Relaxed surfaces of CaThSb2 (R-3m)

Miller indices refer to the conventional cell with roughly a = 4.5 Å, c = 22.2 Å. A slab's termination, or an adsorbate's site, needn't be the most stable one. Unless it was free, the lattice is the bulk crystal's, which may come from another functional.

A (10-14) slab (5 Ca, 10 Sb and 5 Th atoms), relaxed in r2SCAN:
20
Lattice="4.5566 0 0 0 9.0499 0 0 0 28.514" pbc="T T F"
Sb 0 4.51 7.716
Sb 0 8.894 7.82
Ca 2.278 2.216 7.916
Th 2.278 6.65 7.977
Ca 0 4.471 11.012
Th 0 9.023 11.018
Sb 2.278 2.182 11.086
Sb 2.278 6.773 11.057
Sb 0 0.003 14.221
Th 2.278 2.231 14.257
Sb 0 4.459 14.293
Ca 2.278 6.756 14.257
Sb 2.278 2.279 17.428
Th 0 4.488 17.496
Sb 2.278 6.738 17.457
Ca 0 9.04 17.502
Th 2.278 6.862 20.537
Ca 2.278 2.246 20.598
Sb 0 4.617 20.694
Sb 0 9.002 20.798

A (10-17) slab (12 Ca, 24 Sb and 12 Th atoms), relaxed in r2SCAN:
48
Lattice="9.1132 0 0 -2.2783 11.7897 0 0 0 30.4072" pbc="T T F"
Ca 6.834 11.294 8.054
Sb 0.009 9.408 8.436
Sb 4.55 9.403 8.439
Th 2.274 7.37 9.204
Th 6.841 7.338 9.264
Sb 0.013 5.222 9.542
Sb 4.544 5.246 9.549
Ca 2.311 3.201 10.399
Ca 6.802 3.199 10.388
Sb 0 0.944 10.791
Sb 4.557 0.929 10.868
Th 0.034 10.561 11.406
Th 4.522 10.558 11.406
Sb 2.277 8.39 12.11
Sb 6.836 8.417 12.147
Ca -0.004 6.165 12.744
Ca 4.561 6.168 12.745
Sb 2.274 3.978 13.45
Sb 6.84 3.973 13.435
Th -0.002 1.804 13.941
Th 4.56 1.795 13.935
Sb -0.013 11.443 14.497
Sb 4.57 11.441 14.501
Ca 2.276 9.244 15.198
Ca 6.837 9.247 15.209
Sb 0.013 7.048 15.91
Sb 4.544 7.05 15.907
Th 2.281 4.897 16.466
Th 6.832 4.907 16.472
Sb 0.004 2.724 16.958
Sb 4.552 2.729 16.972
Ca 2.282 0.537 17.663
Ca 6.831 0.534 17.662
Sb 2.277 10.074 18.26
Sb 6.836 10.102 18.297
Th -0.034 7.93 19.001
Th 4.591 7.933 19.002
Sb 6.835 5.772 19.539
Sb 2.279 5.758 19.616
Ca -0.032 3.501 20.008
Ca 4.589 3.503 20.019
Sb 2.265 1.48 20.865
Sb 6.847 1.455 20.859
Th 2.272 11.153 21.143
Th 6.839 11.122 21.204
Sb -0.009 9.084 21.972
Sb 4.563 9.089 21.968
Ca 2.28 7.197 22.354
